Relaxed structures: amorphous SiO2/HfO2 with an oxide layer of 75% Ag and 25% Sc

Each slab has the added oxide between SiO2 below and HfO2 above. Learned potentials melted, quenched and relaxed it. DFT then relaxed only its middle, for up to 12 steps.

A slab (Ag6Hf24O102Sc2Si24), relaxed in r2SCAN:
158
Lattice="10.5 0 0 0 10.5 0 0 0 29" pbc="T T F"
O 7.074 5.351 5.486
O 8.519 3.264 5.557
O 4.987 6.878 5.646
O 9.658 9.838 5.678
O 0.181 1.954 5.826
O 0.359 4.674 5.838
O 10.15 7.222 5.849
O 5.812 2.971 5.925
O 2.232 6.563 5.916
O 7.643 7.976 5.927
O 3.707 4.437 5.961
Si 6.57 6.749 6.137
Si 9.993 3.36 6.249
Si 7.146 3.866 6.155
Si 3.713 6.039 6.309
Si 0.732 6.16 6.418
Si 9.18 8.419 6.354
Si 0.029 0.477 6.477
O 3.584 1.677 6.569
Si 4.358 3.107 6.658
O 1.559 10.446 6.686
Si 2.772 0.63 7.528
O 6.54 6.491 7.725
O 7.267 3.893 7.779
O 9.779 0.637 7.922
O 9.819 3.483 7.86
O 3.912 6.239 7.913
O 0.684 6.24 8.048
O 9.44 8.628 7.973
O 3.672 9.899 8.13
O 4.418 3.445 8.229
Si 8.556 4.02 8.734
Si 5.299 6.483 8.737
O 2.139 1.494 8.756
Si 9.726 9.904 8.998
O 8.817 5.601 9.057
O 5.258 7.981 9.346
Si 10.365 6.003 9.419
Si 4.265 9.243 9.465
Si 4.516 3.879 9.784
O 5.448 5.24 9.788
O 0.607 10.159 9.878
O 8.499 9.831 10.04
Si 1.481 1.028 10.165
O 8.661 3.271 10.194
O 0.397 4.702 10.244
O 5.038 10.485 10.15
O 2.994 8.769 10.325
O 10.495 7.275 10.412
O 5.062 2.552 10.599
O 3.143 4.226 10.565
O 0.481 2.112 10.795
Si 10.135 3.458 10.957
Si 4.418 1.141 11.1
O 2.787 0.994 11.155
O 3.012 6.549 11.668
Si 8.237 9.762 11.659
Si 2.922 8.131 11.806
Si 3.181 4.988 12.035
Si 0.043 7.707 11.986
O 6.731 9.202 11.982
O 8.486 0.7 12.288
Ag 7.248 2.657 12.32
O 9.272 8.644 12.296
O 1.43 8.464 12.364
O 9.908 3.839 12.52
O 4.99 0.727 12.566
O 4.176 8.71 12.648
O 4.582 4.703 12.726
O 1.863 4.564 12.902
Si 5.485 9.658 12.919
O 10.377 6.402 12.953
Si 0.358 4.885 13.414
Ag 9.59 0.817 14.021
O 6.335 2.669 14.332
Ag 8.467 6.537 14.4
O 5.797 9.792 14.469
O 3.704 2.831 14.707
Hf 5.145 4.369 14.659
Sc 5.061 1.241 14.978
Ag 8.395 3.08 15.032
O 0.073 4.716 14.966
O 6.831 5.439 15.219
O 3.814 5.705 15.328
Ag 4.808 7.786 15.289
O 3.249 0.433 15.507
Hf 2.064 2.047 15.589
O 0.236 1.105 15.666
O 1.902 3.78 16.795
O 5.341 3.985 16.847
O 5.238 1.346 17.012
O 8.789 3.946 17.048
Ag 7.23 0.114 17.141
O 8.945 6.512 17.063
Hf 0.073 5.151 17.175
O 1.76 6.397 17.202
O 1.849 9.303 17.175
O 9.008 9.417 17.236
Hf 3.552 5.31 17.291
Hf 7.095 5.353 17.29
O 5.323 6.442 17.347
O 5.313 9.217 17.306
O 1.988 1.328 17.466
Hf 0.218 10.476 17.547
Hf 3.673 10.451 17.588
Hf 5.409 2.699 18.588
Hf 9.047 7.88 18.618
Hf 1.823 7.886 18.672
Hf 5.182 7.855 18.728
Hf 1.862 2.837 18.77
Sc 8.712 2.859 18.811
O 3.607 3.863 18.796
O 0.196 3.96 18.778
O 6.969 4.091 18.87
O 10.462 1.373 19.024
O 7.167 7.016 19.003
O 7.123 1.51 19.115
O 0.059 6.571 19.084
O 3.54 6.56 19.096
O 0.186 9.091 19.07
O 3.506 9.059 19.072
O 3.755 1.319 19.175
O 1.85 2.543 20.804
O 5.355 2.54 20.804
O 8.853 2.543 20.807
O 1.85 7.794 20.806
O 5.355 7.79 20.801
O 8.856 7.791 20.801
O 1.852 0.016 21.003
O 5.354 0.012 20.997
O 8.852 0.014 20.998
O 1.853 5.264 21
O 5.353 5.263 20.994
O 8.854 5.263 21.003
Hf 0.101 1.13 21.29
Hf 3.604 1.128 21.286
Hf 7.103 1.13 21.288
Hf 0.104 6.38 21.289
Hf 3.603 6.378 21.285
Hf 7.104 6.378 21.284
Hf 1.853 3.792 22.39
Hf 5.353 3.792 22.387
Hf 8.852 3.792 22.393
Hf 1.852 9.042 22.391
Hf 5.354 9.04 22.387
Hf 8.852 9.041 22.387
O 0.103 2.497 22.764
O 3.602 2.495 22.759
O 7.104 2.497 22.763
O 0.103 4.94 22.817
O 3.604 4.938 22.812
O 7.099 4.94 22.814
O 0.101 7.747 22.764
O 3.605 7.745 22.759
O 7.104 7.746 22.757
O 0.1 10.19 22.815
O 3.604 10.187 22.813
O 7.102 10.188 22.814

A slab (Ag6Hf24O102Sc2Si24), relaxed in r2SCAN:
158
Lattice="10.5 0 0 0 10.5 0 0 0 28" pbc="T T F"
O 1.726 0.815 5.099
O 8.563 4.352 5.152
O 8.873 7.211 5.232
O 9.904 9.843 5.22
O 4.494 1.259 5.297
O 7.326 1.817 5.423
O 9.898 2.016 5.457
O 2.766 3.223 5.48
O 5.592 3.574 5.704
Si 0.227 0.651 5.761
Si 2.967 1.622 5.791
Si 8.563 2.838 5.838
Si 8.208 5.837 5.808
O 6.58 5.995 5.761
Si 5.797 2.002 5.965
O 1.761 5.754 5.984
Si 9.53 8.482 6.047
Si 2.728 4.519 6.433
Si 5.654 4.928 6.569
O 0.451 7.987 6.601
O 4.114 5.325 6.695
Si 1.43 6.865 7.136
O 8.553 8.902 7.261
O 0.432 0.506 7.376
O 2.876 1.287 7.385
O 8.64 5.703 7.379
O 5.712 1.647 7.536
O 8.455 3.114 7.452
O 4.468 9.813 7.621
O 2.188 3.916 7.849
O 2.737 7.598 7.766
O 6.353 4.644 8.016
Si 7.969 4.474 8.226
Si 1.719 0.686 8.36
O 0.811 6.047 8.388
Si 5.366 0.397 8.463
Si 3.529 8.794 8.463
O 6.681 10.021 8.679
Si 8.082 9.222 8.758
Si 1.413 4.68 9.044
O 2.346 9.791 8.967
O 0.192 3.745 9.47
O 7.488 7.891 9.522
O 4.598 8.111 9.479
O 9.215 10.087 9.51
O 0.985 1.201 9.707
O 4.743 1.03 9.839
O 8.212 4.22 9.789
O 2.412 4.828 10.312
Si 6.023 7.897 10.257
Si 10.175 0.521 10.449
Si 9.489 3.518 10.504
O 9.338 1.918 10.844
O 5.858 6.461 10.975
Si 4.311 1.298 11.395
O 6.022 9.062 11.407
O 3.3 2.594 11.539
Si 2.874 4.178 11.733
O 0.083 10.11 11.697
O 9.736 4.317 11.867
O 3.706 10.332 11.89
O 0.419 6.8 12.146
O 4.121 5.012 12.329
O 5.578 1.563 12.389
Si 5.134 6.272 12.415
Si 4.791 9.231 12.464
Si 0.212 5.317 12.738
O 4.243 7.694 12.691
O 1.635 4.421 12.794
Hf 0.115 8.6 13.111
Ag 9.573 1.742 13.335
O 6.217 6.081 13.555
O 8.826 8.138 13.721
O 7.666 0.545 13.803
Si 6.098 0.858 13.795
O 5.342 9.869 13.843
O 9.907 5.431 14.14
O 10.388 10.308 14.44
Sc 7.936 6.376 14.492
O 1.163 7.879 14.666
Ag 3.404 7.372 14.927
O 5.632 1.731 15.074
Sc 8.388 9.606 15.101
Ag 9.771 3.682 15.29
Ag 5.488 4.043 15.285
Ag 2.433 3.956 15.434
O 7.623 4.919 15.851
O 3.921 5.447 16.032
O 7.459 7.596 16.061
Hf 0.604 0.55 16.234
O 9.555 1.896 16.323
O 1.951 1.992 16.347
O 7.025 10.183 16.44
Hf 0.705 7.722 16.614
O 9.745 9.288 16.703
O 1.895 9.461 16.893
O 4.436 8.152 16.984
Hf 5.944 1.398 17.082
O 9.737 6.29 17.101
O 1.748 6.199 17.417
O 4.349 2.477 17.544
Hf 7.791 5.819 17.541
Hf 6.377 8.595 17.522
O 7.303 2.672 17.655
Hf 3.861 6.123 17.874
O 5.909 6.322 18.053
O 5.258 10.266 18.187
O 0.233 0.776 18.263
Hf 9.224 2.394 18.278
Hf 2.429 2.564 18.252
O 0.56 3.659 18.288
Hf 3.388 9.479 18.277
Hf 9.672 9.524 18.749
Hf 0.295 5.64 18.782
O 0.264 7.859 18.793
O 7.998 8.105 18.779
O 8.742 4.543 18.901
O 2.842 0.781 19.041
O 3.142 4.427 18.956
O 8.372 0.686 19.066
Ag 5.655 3.886 19.061
O 3.157 7.71 19.091
O 1.496 2.538 20.655
O 6.746 2.538 20.661
O 1.494 6.039 20.656
O 6.743 6.04 20.661
O 1.493 9.537 20.656
O 6.742 9.539 20.662
O 4.025 2.538 20.854
O 9.273 2.539 20.858
O 4.022 6.038 20.855
O 9.271 6.041 20.859
O 4.021 9.539 20.855
O 9.271 9.539 20.858
Hf 2.91 0.789 21.139
Hf 8.16 0.79 21.146
Hf 2.912 4.287 21.139
Hf 8.161 4.289 21.145
Hf 2.909 7.788 21.139
Hf 8.158 7.79 21.148
Hf 0.248 2.538 22.243
Hf 5.496 2.537 22.245
Hf 0.247 6.039 22.242
Hf 5.494 6.037 22.245
Hf 0.247 9.538 22.242
Hf 5.493 9.538 22.246
O 1.542 0.789 22.61
O 6.791 0.788 22.618
O 1.542 4.286 22.61
O 6.791 4.288 22.615
O 1.542 7.789 22.613
O 6.79 7.788 22.62
O 4.349 0.789 22.668
O 9.601 0.789 22.671
O 4.35 4.288 22.669
O 9.603 4.291 22.67
O 4.349 7.788 22.667
O 9.602 7.79 22.671

A slab (Ag6Hf24O102Sc2Si24), relaxed in r2SCAN:
158
Lattice="10.5 0 0 0 10.5 0 0 0 28" pbc="T T F"
O 9.453 1.031 5.087
O 2.692 1.472 5.099
O 0.976 9.902 5.079
O 3.265 4.152 5.322
O 4.354 6.725 5.345
O 9.105 8.671 5.286
O 3.424 9.337 5.272
O 8.498 3.562 5.468
Si 9.963 10.041 5.598
O 0.69 3.065 5.717
Si 2.359 10.477 5.694
Si 2.338 2.895 5.849
O 5.934 4.643 5.757
O 8.193 6.123 5.812
Si 9.647 2.476 5.882
Si 4.397 5.188 5.96
Si 4.208 8.184 6.092
Si 7.524 4.675 6.197
Si 8.807 7.499 6.419
O 5.645 8.907 6.37
O 9.979 10.101 7.221
O 2.252 0.192 7.326
O 10.143 7.243 7.282
O 9.347 2.107 7.445
O 2.799 2.696 7.406
O 3.351 7.867 7.445
O 3.961 5.355 7.528
O 7.769 8.031 7.526
O 7.481 0.161 7.572
Si 6.704 9.219 7.556
O 7.533 4.379 7.783
Si 9.003 0.622 8.002
Si 2.952 1.328 8.271
Si 3.072 6.487 8.28
O 1.5 6.109 8.414
O 4.458 0.77 8.534
Si 0.031 6.662 8.719
O 5.932 9.149 8.986
O 9.538 5.461 9.099
Si 8.315 4.436 9.185
O 9.015 0.366 9.583
Si 4.836 10.136 9.637
O 2.347 1.831 9.74
O 3.886 6.536 9.694
O 8.945 3.052 9.789
O 0.002 7.726 9.912
O 3.574 9.272 10.136
O 7.253 4.875 10.335
O 2.882 4.434 10.48
O 5.431 0.551 10.802
Si 2.239 3.006 10.911
O 0.705 3.539 11.113
Si 3.499 5.821 11.11
Si 8.944 0.273 11.19
Si 9.759 2.913 11.202
Si 0.049 8.307 11.427
O 1.345 9.276 11.523
Si 2.928 8.848 11.581
O 9.256 9.282 11.643
O 10.032 1.381 11.674
O 6.17 2.964 11.829
Si 7.246 4.211 11.812
O 2.85 7.197 11.79
O 7.623 0.728 11.993
Si 6.122 1.283 12.018
O 8.733 3.647 12.234
O 2.829 2.509 12.34
O 4.327 5.185 12.371
O 10.485 7.239 12.609
O 3.649 9.701 12.694
O 6.874 5.333 12.891
Ag 8.681 6.393 12.883
O 5.258 1.279 13.349
Sc 4.517 3.286 13.322
Ag 1.685 0.671 13.376
Ag 4.34 6.699 13.968
Sc 4.385 10.277 14.568
Ag 6.961 7.811 14.68
Ag 9.665 8.25 14.652
Ag 7.121 5.067 14.939
O 3.431 8.397 14.856
O 5.272 3.342 15.088
O 1.056 9.674 15.076
O 6.071 9.665 15.19
O 1.187 6.902 15.352
Si 1.953 8.325 15.437
O 4.274 0.647 16.526
O 1.726 1.332 17.036
O 9.733 1.327 16.978
O 9.817 4.671 16.956
O 7.087 4.795 16.994
O 9.942 8.273 16.983
O 6.851 1.321 17.101
Hf 5.744 3.095 17.054
O 1.802 4.62 17.082
O 4.582 4.947 17.09
O 7.173 8.098 17.098
O 2.015 8.542 17.073
Hf 0.53 6.324 17.249
O 4.672 8.147 17.171
Hf 5.829 9.93 17.255
Hf 0.478 10.137 17.323
Hf 0.499 2.98 17.494
Hf 5.744 6.513 17.615
Hf 3.175 1.135 18.442
O 4.28 2.845 18.401
Hf 8.33 1.283 18.53
Hf 3.179 4.727 18.548
Hf 8.45 4.722 18.581
Hf 3.278 8.274 18.649
Hf 8.532 8.256 18.565
O 9.58 6.471 18.738
O 4.372 10.028 18.83
O 9.56 10.053 18.764
O 9.574 2.997 18.905
O 7.028 3.098 18.947
O 1.808 6.517 18.88
O 4.326 6.494 19.046
O 7.08 9.981 18.965
O 1.761 10.05 18.999
O 1.817 2.985 19.055
O 7.091 6.431 19.09
O 2.951 1.255 20.686
O 8.202 1.254 20.688
O 2.951 4.749 20.684
O 8.2 4.751 20.689
O 2.949 8.254 20.681
O 8.199 8.252 20.687
O 5.673 1.25 20.876
O 0.423 1.258 20.882
O 5.673 4.747 20.881
O 0.421 4.753 20.88
O 5.671 8.248 20.878
O 0.422 8.254 20.882
Hf 1.541 3.006 21.17
Hf 6.791 2.999 21.169
Hf 1.536 6.503 21.166
Hf 6.787 6.499 21.169
Hf 1.538 10.005 21.168
Hf 6.788 10 21.169
Hf 4.205 1.249 22.27
Hf 9.454 1.254 22.273
Hf 4.202 4.747 22.27
Hf 9.453 4.751 22.273
Hf 4.2 8.248 22.267
Hf 9.45 8.252 22.272
O 2.91 3.003 22.645
O 8.159 3.003 22.646
O 2.906 6.504 22.637
O 8.155 6.505 22.644
O 2.907 10 22.641
O 8.157 10.003 22.644
O 0.102 3.005 22.699
O 5.352 2.996 22.695
O 0.098 6.501 22.695
O 5.347 6.497 22.693
O 0.099 10.004 22.694
O 5.349 9.999 22.691

A slab (Ag6Hf24O102Sc2Si24), relaxed in r2SCAN:
158
Lattice="10.5 0 0 0 10.5 0 0 0 29" pbc="T T F"
O 9.097 1.572 5.442
O 8.231 4.339 5.531
O 7.171 6.848 5.532
O 8.261 9.441 5.588
O 0.413 10.182 5.831
Si 9.341 0.075 6.093
Si 8.939 3.014 6.234
O 5.529 4.785 6.202
Si 7.1 5.345 6.213
Si 7.196 8.347 6.22
O 5.653 8.899 6.238
O 3.192 10.084 6.183
O 5.599 0.946 6.416
O 10.487 3.394 6.745
O 2.897 3.779 6.655
Si 4.717 10.113 6.803
Si 1.708 10.411 6.815
O 1.726 1.472 7.254
O 7.702 2.66 7.258
Si 1.526 3.075 7.319
Si 4.393 4.19 7.261
Si 6.295 1.896 7.555
O 9.164 0.213 7.711
O 7.702 8.119 7.749
O 7.541 5.536 7.772
O 5.116 2.912 7.957
O 1.435 9.415 8.071
O 4.487 10.1 8.412
O 4.138 5.215 8.494
O 6.744 0.899 8.746
Si 7.386 6.855 8.716
O 1.603 3.578 8.852
O 3.1 7.581 8.868
Si 8.28 0.438 9.031
O 5.848 6.997 9.215
Si 4.284 6.575 9.341
Si 2.029 8.7 9.409
Si 4.072 0.162 9.883
O 8.924 1.61 9.942
O 3.433 1.672 9.874
O 8.443 6.62 9.911
O 7.904 9.672 10.008
Si 2.375 2.897 10.158
O 0.806 8.217 10.342
O 2.856 9.718 10.367
O 9.896 4.529 10.916
O 4.051 6.43 10.938
O 5.315 10.323 10.871
O 3.149 4.03 10.981
O 1.143 2.443 11.095
Si 9.03 5.881 11.233
O 7.198 3.222 11.29
Si 6.871 9.915 11.27
Si 8.242 1.995 11.365
Si 0.108 3.407 11.882
Si 3.85 5.134 11.915
Si 0.349 8.233 11.933
O 7.43 0.761 12.001
O 9.979 6.841 12.097
O 7.781 5.566 12.223
O 5.297 4.609 12.336
O 6.867 8.713 12.318
O 9.426 2.407 12.377
Si 6.841 4.276 12.483
O 9.812 9.314 12.489
Ag 4.628 8.26 12.652
O 1.655 8.132 12.879
O 0.784 4.094 13.143
O 3.082 5.605 13.212
Sc 8.409 8.686 13.773
O 7.093 3.73 13.987
Sc 2.196 6.92 14.256
Ag 8.11 1.845 14.453
Si 0.745 4.165 14.776
O 8.264 10.306 14.773
O 3.881 7.916 14.886
Ag 5.62 0.617 14.979
O 0.543 5.815 15.017
O 10.073 3.095 15.174
O 5.778 5.975 15.2
O 6.413 8.621 15.287
O 2.182 3.739 15.363
O 4.765 2.672 15.479
Si 5.314 7.468 15.622
Hf 6.109 4.105 15.776
O 9.091 7.923 15.764
Ag 3.568 9.674 16.319
Hf 7.858 9.609 16.655
Hf 3.23 2.97 16.828
Hf 10.155 6.569 16.799
O 7.676 3.82 17.01
Hf 9.861 2.464 17.063
O 0.187 4.525 17.146
O 4.922 7.456 17.178
O 6.423 0.475 17.273
O 9.201 0.573 17.299
O 1.3 1.924 17.409
O 1.25 7.551 17.363
O 3.683 0.985 17.517
O 4.917 4.206 17.517
O 7.348 8.247 18.043
O 2.549 4.35 18.31
O 9.141 5.899 18.539
Hf 5.462 1.006 18.885
O 3.831 9.205 18.896
O 9.373 3.207 18.972
Hf 7.749 4.416 18.957
Hf 5.558 7.908 18.981
Hf 2.236 1.042 19.108
Hf 0.65 4.452 19.063
Hf 2.299 7.908 19.108
Ag 8.866 0.552 19.447
O 3.871 2.36 19.444
Hf 4.254 4.558 19.39
O 3.834 6.539 19.427
Ag 9.155 8.126 19.391
O 6.447 2.767 19.59
O 6.297 5.89 19.601
O 1.292 9.726 19.629
O 1.188 2.601 19.806
O 1.089 6.281 19.763
O 6.162 9.812 19.755
O 2.53 0.938 21.32
O 7.782 0.945 21.327
O 2.533 4.442 21.322
O 7.783 4.436 21.327
O 2.532 7.94 21.326
O 7.781 7.94 21.326
O 0.003 0.939 21.516
O 5.254 0.941 21.516
O 0.005 4.441 21.518
O 5.255 4.439 21.52
O 0.003 7.94 21.52
O 5.255 7.939 21.521
Hf 1.119 2.69 21.802
Hf 6.372 2.69 21.812
Hf 1.12 6.191 21.808
Hf 6.369 6.189 21.81
Hf 1.119 9.69 21.806
Hf 6.369 9.691 21.808
Hf 3.783 0.938 22.906
Hf 9.035 0.94 22.911
Hf 3.783 4.438 22.908
Hf 9.035 4.439 22.911
Hf 3.784 7.938 22.91
Hf 9.034 7.939 22.91
O 2.489 2.691 23.276
O 4.93 2.687 23.334
O 7.74 2.693 23.29
O 10.183 2.689 23.331
O 2.489 6.19 23.283
O 4.93 6.188 23.334
O 7.74 6.191 23.283
O 10.181 6.19 23.334
O 2.489 9.694 23.281
O 4.93 9.689 23.332
O 7.739 9.693 23.281
O 10.181 9.69 23.334

A slab (Ag6Hf24O102Sc2Si24), relaxed in r2SCAN:
158
Lattice="10.5 0 0 0 10.5 0 0 0 29" pbc="T T F"
O 8.393 4.509 5.342
O 8.244 7.063 5.331
O 7.973 9.884 5.416
O 0.347 5.81 5.553
O 7.394 2.097 5.684
O 5.726 4.216 5.816
O 3.001 4.612 5.846
Si 9.213 5.822 5.868
O 9.852 1.128 6.02
Si 7.237 3.66 6.12
Si 8.248 0.815 6.192
Si 8.273 8.459 6.173
O 0.649 3.451 6.263
Si 1.443 4.853 6.356
O 4.195 2.248 6.453
Si 4.308 3.884 6.54
O 9.821 8.393 6.61
Si 0.405 1.994 6.9
O 1.873 1.411 7.151
O 1.326 9.439 7.42
Si 3.43 1.327 7.54
O 9.158 5.789 7.495
O 7.431 8.527 7.588
O 3.8 10.243 7.645
O 7.784 0.582 7.746
O 7.485 3.846 7.733
O 1.698 5.361 7.887
Si 0.031 8.687 8.012
O 4.382 4.26 8.144
O 3.086 7.684 8.207
O 10.147 2.132 8.295
Si 2.68 9.255 8.268
Si 8.338 4.94 8.591
Si 7.905 9.722 8.627
Si 1.965 6.646 8.826
O 0.535 7.417 8.883
O 3.798 1.893 9.012
O 9.495 9.501 8.957
Si 3.47 3.444 9.362
O 1.782 3.455 9.372
O 7.375 5.809 9.543
Si 0.206 3.025 9.58
O 9.57 4.274 9.554
O 2.41 9.414 9.875
O 7.015 9.769 9.94
O 2.351 6.677 10.404
O 3.968 3.834 10.804
O 0.159 2.312 11.031
Si 2.304 8.257 11.035
Si 7.132 6.321 11.079
O 7.989 7.696 11.274
O 5.577 6.748 11.402
Si 7.427 9.217 11.409
Ag 10.086 5.521 11.549
Ag 5.838 3.824 11.771
O 0.982 8.43 11.893
O 3.603 8.386 11.972
O 7.529 5.179 12.098
O 8.461 10.195 12.099
O 6.01 9.168 12.236
Ag 3.143 5.104 12.309
Si 5.024 7.862 12.465
Si 0.544 2.358 12.651
O 0.894 3.907 13.008
O 1.67 1.327 13.175
Ag 8.351 3.614 13.198
O 9.692 1.934 13.475
O 10.128 6.301 13.638
Ag 5.235 0.202 13.71
O 2.293 6.5 13.702
Hf 0.716 7.937 13.805
Hf 8.72 0.153 13.988
O 5.057 7.481 14.044
O 7.109 1.547 14.337
O 10.48 9.795 14.459
O 7.556 9.139 14.578
Hf 1.015 5.094 14.71
O 2.473 9.005 14.686
Hf 1.806 0.362 14.932
O 3.817 0.933 15.238
O 7.452 5.886 15.335
Hf 6.681 7.691 15.539
Hf 3.26 7.3 15.595
O 1.509 3.35 15.72
O 3.082 5.277 15.729
O 1.026 6.985 15.681
Si 7.436 1.891 15.874
O 7.985 3.381 16.034
O 8.597 0.794 16.241
Si 8.23 4.965 16.41
Si 4.43 1.652 16.538
O 4.19 3.242 16.458
O 9.825 5.287 16.463
Si 2.656 3.929 16.727
O 5.032 7.846 16.694
O 1.183 0.662 16.792
O 6.103 1.542 16.808
O 7.601 8.257 17.271
O 2.478 7.68 17.448
O 1.845 5.085 17.743
Hf 0.525 6.722 17.686
O 10.212 8.447 17.714
Hf 8.957 9.91 17.721
O 7.474 5.155 17.84
O 3.987 0.825 17.863
O 2.562 2.96 18.227
Ag 5.069 4.777 18.376
Hf 1.568 1.07 18.657
Sc 6.199 8.177 18.725
O 7.338 10.288 18.831
Hf 5.685 0.922 19.035
O 10.14 0.226 19.168
O 4.763 6.821 19.348
Hf 3.085 8.18 19.252
O 9.942 5.927 19.386
O 5.317 2.79 19.489
O 2.171 9.9 19.462
Hf 1.925 4.37 19.584
Sc 8.069 5.492 19.636
O 5.004 9.585 19.728
O 0.744 2.741 19.824
O 1.731 6.694 19.839
O 7.004 7.115 20.473
O 9.239 8.209 20.824
O 8.667 4.107 20.949
O 3.544 4.575 21.083
O 3.562 1.196 21.242
O 6.175 1.194 21.192
O 8.882 1.298 21.22
O 6.072 4.641 21.201
O 3.611 8.045 21.207
Hf 9.969 10.105 21.157
O 0.79 4.668 21.425
Hf 0.12 6.664 21.408
Hf 5.052 2.922 21.578
Hf 5.158 6.455 21.608
O 0.862 1.009 21.75
Hf 10.22 2.866 21.685
Hf 4.958 10.135 21.921
O 0.883 8.613 21.956
Hf 7.733 7.877 22.28
O 5.757 8.404 22.41
Hf 7.644 4.569 22.604
O 9.037 6.301 22.616
Hf 2.338 4.671 22.728
O 8.472 9.777 22.719
Hf 7.512 1.255 22.756
Hf 2.437 1.392 22.889
Hf 2.578 8.018 22.865
O 3.685 2.992 23.119
O 6.405 3.008 23.087
O 6.606 6.243 23.106
O 3.763 6.284 23.127
O 8.881 2.925 23.238
O 1.308 6.427 23.169
O 1.207 3.001 23.291
O 3.139 9.973 23.314
O 5.896 0.312 23.496

A slab (Ag6Hf24O102Sc2Si24), relaxed in r2SCAN:
158
Lattice="10.5 0 0 0 10.5 0 0 0 29" pbc="T T F"
O 4.413 2.258 5.492
O 3.94 5.146 5.542
O 2.058 3.404 5.681
O 4.41 7.723 5.796
O 5.436 10.142 5.883
O 2.868 0.084 5.953
Si 3.628 3.621 6.026
O 1.858 6.798 5.951
O 9.622 7.086 6
Si 4.308 0.776 6.241
O 0.536 1.276 6.189
O 7.02 7.79 6.158
Si 3.434 6.524 6.278
Si 5.616 8.594 6.447
O 0.703 9.109 6.37
O 10.113 3.799 6.521
Si 0.883 2.815 6.61
O 7.891 5.193 6.631
Si 0.564 7.515 6.628
Si 1.424 10.497 6.689
Si 8.194 6.815 6.752
O 8.135 2.381 7.343
Si 8.693 3.921 7.295
O 3.928 3.719 7.615
O 4.317 1.161 7.832
O 3.536 6.479 7.888
O 1.507 2.741 8.126
O 5.439 8.671 8.064
O 0.491 7.145 8.224
O 1.609 0.13 8.311
O 8.406 7.182 8.332
O 6.822 0.281 8.36
Si 7.302 1.797 8.627
Si 4.563 2.6 8.569
O 6.127 2.892 8.667
O 8.848 4.271 8.855
Si 1.221 1.483 9.113
Si 6.03 9.64 9.214
Si 9.74 7.282 9.271
Si 3.86 6.587 9.436
O 9.74 8.856 9.748
O 3.207 8.012 9.844
O 4.619 10.424 9.821
O 10.391 0.963 9.869
O 5.446 6.506 9.911
O 8.002 2.092 10.059
O 4.238 2.626 10.131
Si 8.136 3.71 10.251
O 3.11 5.404 10.26
O 2.285 1.295 10.41
Si 3.874 1.132 10.625
O 9.783 6.401 10.594
O 6.646 4.265 10.659
O 6.454 9.253 10.749
Si 10.362 9.997 10.738
Si 6.073 5.694 11.205
O 1.349 9.362 11.199
Si 2.651 8.424 11.306
O 9.043 4.136 11.494
Si 3.139 5.577 11.893
Si 9.024 5.741 11.887
O 7.45 6.299 11.879
O 4.79 0.896 12.021
Si 5.39 9.76 11.966
O 9.473 10.319 12.003
O 2.447 7.056 12.144
O 3.939 9.063 12.088
O 4.79 5.537 12.222
O 2.234 4.574 12.705
Ag 6.476 2.242 12.782
O 9.847 5.834 13.232
O 6.213 9.61 13.324
Sc 9.433 0.45 13.865
O 8.197 2.194 13.975
O 0.924 0.156 14.111
Hf 0.926 4.97 14.219
Ag 1.458 8.633 14.448
Ag 4.596 0.995 14.588
O 8.467 9.419 14.71
Si 6.859 9.213 14.816
O 1.665 3.235 14.929
O 1.702 6.566 14.882
O 6.499 7.715 15.221
Hf 1.4 1.452 15.57
Hf 8.447 3.061 15.726
O 9.892 1.478 15.808
O 6.274 10.383 15.809
O 7.042 4.428 15.901
O 9.914 4.552 15.858
O 3.053 0.312 16.003
Ag 9.793 8.276 16.126
Ag 3.23 6.641 16.282
Sc 6.541 6.227 16.494
O 7.807 2.034 17.417
O 4.887 6.686 17.533
O 8.298 6.69 17.529
O 0.914 6.754 17.509
Ag 9.874 0.111 17.669
O 1.498 1.544 17.663
Hf 9.925 5.54 17.657
Hf 6.456 0.409 17.791
O 4.766 1.753 17.773
Hf 3.232 0.308 17.997
O 7.652 9.43 18.216
O 2.551 9.015 18.543
O 4.955 9.69 18.48
O 9.966 3.835 18.69
O 2.872 3.853 19.057
O 10.094 8.991 19.13
O 6.463 3.943 19.211
Hf 1.183 7.782 19.244
Hf 4.592 7.783 19.155
Hf 1.217 2.69 19.277
Hf 8.115 2.774 19.311
Hf 4.668 3.026 19.314
Hf 8.312 7.911 19.263
O 6.62 1.35 19.715
O 9.902 6.483 19.692
O 6.445 7.101 19.73
O 2.958 1.374 19.773
O 9.92 1.577 19.78
O 2.958 6.757 19.796
O 1.205 2.622 21.381
O 4.706 2.62 21.379
O 8.207 2.62 21.379
O 1.205 7.873 21.389
O 4.705 7.871 21.384
O 8.21 7.87 21.387
O 1.208 0.095 21.578
O 4.708 0.094 21.576
O 8.212 0.093 21.579
O 1.208 5.347 21.581
O 4.706 5.346 21.58
O 8.209 5.345 21.579
Hf 2.958 1.209 21.864
Hf 6.46 1.208 21.863
Hf 9.959 1.209 21.866
Hf 2.957 6.461 21.872
Hf 6.459 6.458 21.87
Hf 9.958 6.461 21.873
Hf 1.207 3.873 22.967
Hf 4.707 3.871 22.965
Hf 8.208 3.871 22.965
Hf 1.208 9.125 22.971
Hf 4.708 9.124 22.968
Hf 8.21 9.123 22.97
O 2.96 2.578 23.335
O 6.458 2.579 23.333
O 9.955 2.577 23.338
O 2.963 7.83 23.343
O 6.455 7.83 23.338
O 9.956 7.828 23.347
O 2.956 5.019 23.395
O 6.458 5.019 23.393
O 9.958 5.018 23.395
O 2.957 10.271 23.391
O 6.46 10.271 23.39
O 9.96 10.27 23.394
